Relaxed crystal structures

NaAlSiS4 (I-4), relaxed in r2SCAN:
{"group": "I-4", "cell": {"a": 6.146, "c": 8.732}, "sites": [["Na", "2a", 0, 0, 0], ["Al", "2b", 0, 0, 0.5], ["Si", "2c", 0, 0.5, 0.25], ["S", "8g", 0.2539, 0.1835, 0.6356]]}

NaSiBS4 (I-4), relaxed in r2SCAN:
{"group": "I-4", "cell": {"a": 5.857, "c": 7.889}, "sites": [["Na", "2a", 0, 0, 0], ["B", "2b", 0, 0, 0.5], ["Si", "2c", 0, 0.5, 0.25], ["S", "8g", 0.2179, 0.1731, 0.6328]]}

CsAlSiS4 (I-4), relaxed in r2SCAN:
{"group": "I-4", "cell": {"a": 8.442, "c": 5.671}, "sites": [["Al", "2a", 0, 0, 0], ["Si", "2b", 0, 0, 0.5], ["Cs", "2c", 0, 0.5, 0.25], ["S", "8g", 0.1692, 0.1031, 0.2661]]}

RbAlSiS4 (I-4), relaxed in r2SCAN:
{"group": "I-4", "cell": {"a": 8.213, "c": 5.683}, "sites": [["Al", "2a", 0, 0, 0], ["Si", "2b", 0, 0, 0.5], ["Rb", "2c", 0, 0.5, 0.25], ["S", "8g", 0.167, 0.1163, 0.2661]]}

KAlSiS4 (I-4), relaxed in r2SCAN:
{"group": "I-4", "cell": {"a": 8.032, "c": 5.706}, "sites": [["Al", "2a", 0, 0, 0], ["Si", "2b", 0, 0, 0.5], ["K", "2c", 0, 0.5, 0.25], ["S", "8g", 0.164, 0.1274, 0.2661]]}
